Relaxed structures: amorphous Si63Al27B10 oxide

A learned potential made each cell by melting and quenching, and DFT then relaxed it at 0 K.

A cell of the glass, with its volume free (Al10B4O67Si23), relaxed in r2SCAN+rVV10:
104
Lattice="11.3809 0 0 0 11.3809 0 0 0 11.3809" pbc="T T T"
B 1.882 8.68 0.091
Si 8.684 3.614 0.273
O 8.616 8.307 0.582
O 1.929 9.897 0.643
O 7.434 2.756 0.913
Si 5.884 3.151 0.915
B 0.011 6.122 0.946
O 2.179 7.547 0.852
O 4.957 1.865 1.143
O 4.711 8.075 1.102
O 8.93 4.924 1.159
Si 3.334 1.838 1.418
O 10.762 7.144 1.601
O 0.466 5.037 1.706
O 5.388 4.363 1.872
Si 3.402 7.546 1.905
Si 9.373 7.938 1.962
O 3.017 3.302 2.11
O 2.871 0.579 2.258
Al 2.264 10.365 2.269
O 3.442 6.039 2.445
Si 3.952 4.521 2.641
O 10.458 2.948 2.66
Al 8.566 5.346 2.781
O 9.837 9.246 2.77
O 10.556 0.297 2.931
O 8.41 7.044 2.891
Si 11.357 4.25 3.028
O 3.089 8.715 3.023
O 7.659 4.135 3.539
O 0.976 9.883 3.499
Si 10.1 1.672 3.625
Si 10.734 10.227 3.644
O 10.211 5.27 3.798
O 8.494 1.626 3.914
O 1.041 3.866 4.166
O 4.159 4.418 4.211
Si 7.596 2.84 4.481
Al 2.319 9.184 4.582
O 6.003 2.561 4.752
O 3.192 10.634 4.825
O 10.929 1.886 4.983
O 2.218 1.731 5.164
Si 10.185 6.152 5.226
O 10.607 7.691 5.215
O 10.364 10.339 5.202
Si 5.131 3.822 5.317
Si 0.925 2.682 5.365
O 6.168 4.984 5.818
Si 2.909 0.442 5.913
O 8.219 3.313 5.926
O 8.725 5.9 5.881
O 1.904 8.3 6.021
O 0.025 5.706 6.228
Si 7.673 4.774 6.364
O 4.127 3.532 6.531
Al 0.368 7.529 6.635
O 4.246 0.842 6.688
O 0.75 3.266 6.822
Si 10.188 10.082 6.794
O 1.804 11.205 6.932
O 8.767 9.332 7.139
O 0.075 9.189 7.391
Al 1.928 9.577 7.423
O 10.204 0.113 7.56
Al 0.55 4.784 7.705
Si 3.556 4.024 7.912
O 7.567 4.842 7.985
O 2.301 4.967 8.018
O 6.122 9.54 7.959
O 7.902 0.175 8.194
B 9.153 0.781 8.169
O 3.429 9.198 8.165
Si 7.669 9.947 8.213
Al 4.758 1.25 8.275
O 6.061 2.338 8.426
O 0.44 6.798 8.352
O 9.391 1.955 8.745
O 10.414 4.521 8.728
O 4.806 4.803 8.747
O 3.367 2.603 8.833
Si 4.763 9.718 8.896
Al 6.598 3.744 9.132
Al 8.887 5.274 9.125
O 4.668 11.266 9.328
O 0.898 2.915 9.65
Al 10.557 2.892 9.581
O 8.529 6.812 9.709
O 8.052 9.42 9.698
Si 0.311 7.398 9.865
O 10.466 8.427 10.075
Si 2.37 2.89 10.175
O 8.032 4.126 10.2
O 1.568 8.396 10.164
O 5.003 8.761 10.221
Si 4.421 4.994 10.348
Si 8.885 8.229 10.369
O 2.988 4.357 10.699
O 5.585 3.876 10.8
O 4.742 6.458 10.801
O 0.208 6.16 10.957
B 4.844 7.809 11.132
O 10.011 2.87 11.238
O 2.627 1.824 11.335

A cell of the glass, with its volume free (Al9B3O62Si22), relaxed in r2SCAN+rVV10:
96
Lattice="10.8256 0 0 0 10.8256 0 0 0 10.8256" pbc="T T T"
O 8.808 2.165 0.017
B 7.009 5.588 0.149
O 6.068 2.153 0.23
O 1.625 6.183 0.265
O 5.824 4.966 0.444
Si 4.372 5.599 0.582
O 8.7 8.062 0.682
O 3.372 4.389 0.825
O 8.062 5.484 0.923
O 0.135 1.313 1.043
Si 9.231 9.509 1.279
B 1.055 6.223 1.54
O 4.317 6.837 1.579
Al 1.416 9.928 1.554
Si 5.417 1.844 1.688
O 3.797 2.011 1.665
O 10.587 6.042 1.73
Al 8.995 6.628 1.808
O 10.669 9.312 1.931
O 5.829 0.329 2.039
O 2.715 8.918 1.972
Si 3.095 3.43 2.092
O 1.5 3.166 2.19
O 8.195 10.177 2.331
Si 0.608 1.881 2.445
Si 3.157 7.5 2.531
O 1.903 6.482 2.601
O 1.508 0.518 2.891
O 5.951 2.766 2.856
Si 6.838 10.523 3.127
O 8.413 7.319 3.273
O 10.212 2.187 3.411
O 3.557 4.138 3.436
O 6 9.241 3.638
O 3.824 7.766 3.988
O 3.663 10.468 4.157
Si 2.294 0.441 4.402
O 7.967 3.412 4.383
Si 4.56 9.14 4.393
O 7.134 0.698 4.468
Al 6.506 2.515 4.452
Si 9.417 2.853 4.65
O 2.518 1.95 4.804
Si 8.529 7.797 4.787
Al 3.326 3.475 5
O 8.928 9.357 4.971
O 10.26 4.113 5.235
O 1.265 10.492 5.363
O 5.047 3.08 5.51
O 9.534 6.714 5.498
O 7.14 7.663 5.656
O 9.36 1.647 5.77
Al 8.565 10.802 5.84
O 4.89 9.137 5.965
Si 9.773 5.317 6.195
O 2.663 4.438 6.276
O 0.421 8.329 6.646
Si 6.225 8.539 6.632
Si 0.64 9.873 6.73
O 6.986 2.848 6.923
Si 5.424 3.319 7.117
O 8.494 4.982 7.148
O 7.093 10.003 7.091
O 10.067 10.714 7.09
O 0.951 2.739 7.239
O 0.278 5.473 7.199
Al 10.423 1.675 7.447
Si 1.518 4.225 7.376
O 5.347 4.805 7.693
Si 8.078 3.608 7.883
O 5.736 7.684 7.869
O 4.632 2.245 8.003
Al 0.178 7.256 7.968
O 1.629 10.297 7.951
O 9.324 2.72 8.212
B 4.237 1.112 8.663
Al 5.5 6.21 8.69
O 1.732 7.236 8.738
Si 6.635 10.458 8.698
O 5.035 10.808 8.724
O 9.513 7.458 8.792
O 2.021 4.614 8.886
O 7.368 1.024 9.049
O 0.203 1.13 9.316
O 3.012 1.162 9.264
O 7.293 3.689 9.326
Si 1.688 0.243 9.361
Si 2.25 6.045 9.626
O 7.134 9.247 9.582
O 3.98 6.147 9.836
O 6.929 6.447 9.841
Al 8.166 7.849 9.767
Si 7.36 2.257 10.121
Si 9.986 1.086 10.626
O 1.63 10.249 10.699
O 9.358 10.435 10.759

A cell of the glass, with its volume free (Al10B4O65Si22), relaxed in r2SCAN+rVV10:
101
Lattice="11.2053 0 0 0 11.2053 0 0 0 11.2053" pbc="T T T"
O 9.354 2.919 0.204
Al 1.018 5.686 0.169
O 0.07 7.15 0.188
O 8.547 0.007 0.669
O 6.897 2.068 0.661
O 7.466 4.71 0.675
Al 3.774 1.985 0.773
O 9.002 8.564 0.756
O 10.925 10.332 0.932
Si 8.008 3.205 0.988
Al 7.195 8.187 0.992
O 6.427 9.824 1.034
Al 6.971 0.448 1.253
Si 4.814 10.005 1.282
Si 9.403 10.102 1.399
O 4.979 0.444 1.592
O 1.293 4.893 1.703
O 2.424 1.598 1.77
O 4.844 2.879 2.009
O 3.985 9.196 2.363
O 8.344 3.213 2.581
O 6.683 7.804 2.575
Si 5.044 4.146 3.034
O 3.694 4.986 3.003
O 8.933 10.031 2.957
Si 2.057 4.699 3.095
O 6.973 0.599 3.208
O 6.283 5.196 3.204
Al 5.232 1.426 3.27
Si 2.269 1.678 3.373
O 8.533 6.158 3.575
Si 7.019 6.707 3.649
Al 8.189 4.474 3.686
O 1.969 3.237 3.756
Si 3.714 9.016 3.94
O 0.962 0.941 3.976
O 3.677 1.136 3.985
Si 8.316 11.153 4.013
O 5.554 3.035 4.24
O 1.538 5.743 4.218
O 9.552 0.956 4.278
O 3.523 7.468 4.33
O 2.337 9.761 4.377
O 5.018 9.759 4.599
Si 10.979 0.591 5.002
O 6.475 7.133 5.098
Si 2.352 6.722 5.199
O 11.086 10.153 5.213
O 7.746 4.109 5.294
O 7.951 10.541 5.465
Si 1.27 9.419 5.563
Si 6.35 3.482 5.683
O 1.262 7.81 5.735
B 4.76 10.125 5.893
O 5.236 4.424 6.337
O 5.109 0.127 6.36
O 11.051 1.27 6.444
O 3.064 5.936 6.417
O 6.65 2.14 6.469
O 3.916 9.284 6.583
Si 6.741 7.305 6.698
O 8.088 6.598 7.118
O 6.871 8.889 7.081
O 1.733 10.016 7.05
Si 7.848 10.166 7.053
Si 4.412 5.506 7.212
Si 5.922 1.057 7.411
O 5.383 6.776 7.447
B 3.022 9.848 7.465
O 9.307 9.953 7.77
O 7.137 0.115 7.955
Al 0.365 1.46 8.055
O 10.126 4.994 8.238
O 2.017 1.697 8.372
O 4.994 1.782 8.459
O 3.934 4.772 8.577
Al 8.623 5.841 8.558
O 3.513 10.229 8.659
O 10.734 2.772 8.928
B 10.102 10.061 8.85
B 10.758 4.184 9.033
O 10.839 0.032 9.188
Al 3.459 2.03 9.181
O 7.229 5.065 9.278
O 10.356 9.127 9.801
O 9.099 6.876 9.868
Si 3.745 4.83 10.2
Si 3.195 10.502 10.192
O 0.172 4.446 10.317
O 1.668 10.192 10.523
O 3.593 0.832 10.552
O 3.472 3.215 10.58
O 2.555 5.794 10.598
Si 6.677 5.528 10.711
Si 10 7.809 10.719
Al 10.87 2.761 10.766
Si 0.359 11.062 10.818
O 5.113 5.139 10.948
O 6.704 7.115 11.005
O 0.595 1.392 11.107
O 4.15 9.595 11.093

A cell of the glass, with its volume free (Al9B3O62Si22), relaxed in r2SCAN+rVV10:
96
Lattice="10.8416 0 0 0 10.8416 0 0 0 10.8416" pbc="T T T"
O 10.215 3.846 0
O 6.929 8.297 0.401
O 2.695 10.057 0.371
Al 10.647 5.469 0.537
B 2.678 0.666 0.567
O 7.539 3.465 0.584
Al 4.302 6.398 0.647
O 4.408 8.222 0.802
Si 5.945 3.704 0.866
O 9.956 10.793 0.863
Si 9.038 3.668 1.03
O 5.812 10.669 1.069
Si 5.766 9.028 1.208
O 5.371 5.141 1.312
O 9.058 5.298 1.606
Al 2.528 8.632 1.733
O 2.949 1.072 1.826
O 0.9 5.409 1.836
O 2.836 6.758 1.759
O 5.631 2.456 1.883
O 0.758 8.927 1.874
Si 10.547 10.096 2.229
Si 5.89 0.917 2.291
O 9.424 2.612 2.255
B 2.05 5.765 2.381
O 5.907 8.812 2.801
O 0.41 0.625 2.905
O 7.337 0.891 3.115
Si 8.337 5.537 3.111
O 3.026 9.551 3.114
Si 3.299 0.268 3.22
O 7.316 6.753 3.198
O 9.321 9.704 3.192
Si 10.6 2.014 3.342
O 7.589 4.141 3.346
O 4.888 0.484 3.446
O 2.521 5.166 3.52
Al 7.994 2.503 3.687
O 0.731 3.209 3.724
Si 6.38 7.818 3.966
O 9.576 5.844 4.06
Al 8.031 10.273 4.177
O 2.697 1.135 4.44
O 9.449 1.782 4.476
Si 1.612 4.298 4.563
O 5.216 7.039 4.794
O 7.206 8.851 4.924
O 4.924 2.503 5.395
O 7.506 2.514 5.477
O 0.768 5.318 5.468
Si 10.273 6.224 5.465
O 10.613 7.839 5.472
Si 3.359 2.089 5.558
O 2.543 3.474 5.584
O 8.12 0.169 5.756
O 6.175 4.802 5.828
B 8.602 1.463 5.888
Si 6.175 3.218 6.124
Si 5.495 6.234 6.19
O 9.316 5.818 6.691
O 5.45 9.999 6.657
Si 10.346 8.712 6.837
O 3.26 1.232 6.923
O 9.389 1.851 6.921
O 6.638 7.151 6.897
Al 6.947 9.136 6.91
O 10.66 10.292 6.896
O 4.237 5.994 7.164
O 8.755 8.48 7.155
Al 8.235 6.779 7.604
O 6.179 3.015 7.728
Al 4.417 10.834 7.655
Si 10.357 0.859 7.757
O 0.409 7.894 7.905
O 0.881 1.602 8.063
O 3.676 3.69 8.374
O 1.92 5.729 8.371
Si 3.492 5.345 8.473
O 2.943 10.265 8.548
Al 2.476 1.344 8.62
O 6.85 9.197 8.723
Si 5.009 2.819 8.834
O 4.61 1.263 8.903
Si 1.114 6.977 9.019
O 9.472 0.532 9.1
O 7.937 6.789 9.295
Si 2.14 9.537 9.733
O 0.627 9.988 9.687
O 2.247 7.942 9.752
Si 7.67 8.314 9.786
O 4.067 5.886 9.86
O 0.066 6.537 10.113
O 9.133 8.934 10.102
Si 9.958 10.287 10.184
O 5.353 3.341 10.275
O 2.396 1.446 10.379

A cell of the glass, with its volume free (Al10B4O65Si22), relaxed in r2SCAN+rVV10:
101
Lattice="11.1804 0 0 0 11.1804 0 0 0 11.1804" pbc="T T T"
Si 5.202 10.071 0.014
O 10.669 8.421 0.105
O 1.789 9.783 0.121
Si 10.008 1.568 0.213
O 6.583 10.827 0.445
O 4.026 11.098 0.402
Si 2.41 0.072 0.472
O 10.357 5.297 0.473
O 5.048 8.638 0.69
O 8.465 1.54 0.844
O 1.417 7.162 0.774
Si 0.877 8.746 0.933
O 3.25 2.658 1.042
O 11.037 2.427 1.08
O 3.847 6.357 1.221
Al 0.051 4.122 1.312
Al 5.007 2.631 1.39
Si 6.967 5.062 1.414
O 6.427 6.593 1.503
O 1.676 4.715 1.565
Si 5.046 7.366 1.676
Si 2.351 6.127 1.764
O 1.931 0.462 1.934
O 5.826 4.026 1.92
O 8.237 5.066 2.408
O 0.68 9.017 2.482
Al 2.545 1.836 2.743
O 10.238 6.971 2.74
O 4.502 1.65 2.823
O 10.611 4.358 3.046
O 4.525 10.166 3.084
Si 9.472 5.63 3.223
O 4.791 7.838 3.208
O 2.37 6.57 3.314
Si 10.858 8.262 3.557
O 1.463 2.823 3.672
B 4.316 8.978 3.795
Si 4.483 0.387 3.871
O 9.698 9.244 3.956
Si 0.423 3.844 4.28
O 2.918 0.723 4.397
O 9.219 5.729 4.781
Si 1.761 6.549 4.827
O 0.642 7.731 4.763
O 5.647 0.427 4.944
O 9.897 0.9 4.929
O 1.029 5.111 4.999
O 3.689 9.033 4.981
Al 9.557 10.389 5.225
O 10.518 3.322 5.46
O 7.928 10.392 5.808
Si 2.509 1.125 5.99
O 7.778 3.642 6.014
Al 9.221 4.571 6.028
Si 10.556 1.738 6.085
O 3.579 2.336 6.113
O 2.745 6.585 6.083
Si 6.593 11.125 6.184
O 0.983 1.575 6.274
O 10.909 10.099 6.296
Al 3.15 9.397 6.571
O 2.909 11.059 6.881
O 6.808 1.339 6.995
Si 6.806 2.94 7.02
B 4.007 3.265 6.999
O 5.346 3.581 7.066
O 5.698 10.129 7.087
O 10.367 7.691 7.173
O 1.707 8.581 7.362
Si 0.086 9.037 7.426
O 9.634 1.811 7.462
O 9.732 5.116 7.552
Al 2.752 7.113 7.741
O 4.123 8.336 7.73
O 3.119 3.862 7.806
Si 10.036 6.519 8.25
Si 5.5 9.062 8.28
O 6.71 8.039 8.542
O 7.495 3.162 8.611
Si 8.804 2.026 8.838
O 11.02 9.663 8.866
O 2.975 6.091 9.098
O 8.735 6.985 9.13
O 0.137 6.482 9.241
B 7.953 8.12 9.181
Si 3.362 4.546 9.271
O 7.868 0.865 9.551
O 5.145 9.904 9.599
O 4.869 4.273 9.76
O 8.361 9.236 9.815
O 9.836 2.444 9.982
Al 6.443 3.722 10.069
O 2.37 3.678 10.241
Al 9.984 9.748 10.215
O 2.093 1.324 10.617
Al 11.027 6.644 10.918
B 2.547 2.564 10.993
O 10.337 0.024 11.102
Si 7.273 0.987 11.085
O 6.072 2.171 11.094
O 7.393 4.684 11.09

A cell of the glass, with its volume free (Al9B3O64Si23), relaxed in r2SCAN+rVV10:
99
Lattice="11.4338 0 0 0 11.4338 0 0 0 11.4338" pbc="T T T"
O 6.819 7.266 0.186
O 1.472 0.717 0.29
Si 2.877 5.853 0.331
O 10.008 7.879 0.288
O 4.39 6.353 0.482
O 0.877 9.321 0.801
Si 5.039 10.502 0.944
Al 0.093 11.054 0.935
O 2.635 4.419 1
Si 5.458 7.433 1.038
O 4.811 8.897 0.974
O 1.912 6.904 1.137
O 10.206 0.523 1.446
Al 7.817 3.464 1.41
O 10.258 5.517 1.448
O 3.726 11.162 1.524
Si 9.851 7.077 1.649
O 6.701 2.213 1.752
Si 1.313 8.167 1.822
O 6.32 11.007 1.772
Al 2.448 0.735 1.874
O 7.428 4.956 2.195
O 9.444 3.108 2.382
Si 2.178 3.797 2.431
O 2.641 2.279 2.51
O 0.553 3.825 2.507
O 5.892 7.123 2.547
Si 10.484 4.366 2.59
O 8.577 7.274 2.589
O 11.205 7.77 2.578
O 1.1 11.227 2.573
Si 6.715 0.905 2.665
Al 9.646 1.295 2.859
Si 7.255 6.328 2.988
O 1.908 8.536 3.283
O 8.127 0.708 3.379
O 2.793 4.712 3.625
O 5.598 1.097 3.832
O 10.243 5.156 3.982
Si 0.484 8.323 4.088
Si 0.47 11.308 4.106
O 10.785 0.986 4.166
O 11.361 9.765 4.495
O 7.065 6.265 4.574
O 4.112 2.948 4.996
O 0.509 7.026 5.005
O 1.731 0.176 5.052
Si 3.459 4.412 5.086
Si 5.074 1.687 5.207
Si 10.67 5.986 5.294
O 4.495 5.525 5.553
O 9.548 7.029 5.721
Al 5.871 6.493 5.778
O 4.251 0.447 5.855
O 2.257 4.323 6.167
Si 2.755 0.1 6.284
O 6.18 2.158 6.308
O 11.122 4.881 6.372
O 5.139 8.014 6.653
O 2.747 10.081 6.945
O 7.748 0.287 7.166
Si 1.076 4.706 7.175
O 7.024 6.733 7.157
Al 8.713 7.275 7.16
O 2.299 1.284 7.315
O 7.861 8.971 7.456
Al 3.842 8.932 7.555
Si 6.786 1.537 7.66
O 1.34 6.081 7.929
Si 6.342 8.175 7.854
Si 8.318 10.5 8.052
O 0.964 3.433 8.204
O 5.362 9.646 8.323
O 9.886 10.588 8.265
Si 1.683 2.062 8.528
O 9.5 6.678 8.546
O 5.624 0.817 8.585
O 7.493 2.655 8.566
O 3.139 7.853 8.65
O 9.395 4.354 9.121
Si 1.89 6.988 9.147
B 8.949 5.64 9.242
O 0.706 0.951 9.405
O 6.365 7.688 9.394
Si 5.871 10.86 9.372
Al 10.441 0.236 9.526
O 7.476 10.556 9.463
O 9.625 1.709 9.657
Si 8.654 2.992 9.699
O 0.732 7.931 9.729
O 2.555 2.06 9.953
O 7.874 5.903 10.067
O 2.398 5.883 10.242
B 7.048 6.938 10.322
B 1.628 1.213 10.495
O 10.855 10.496 10.745
Al 11.192 8.771 10.821
O 5.149 10.851 10.777
O 8.144 3.317 11.166
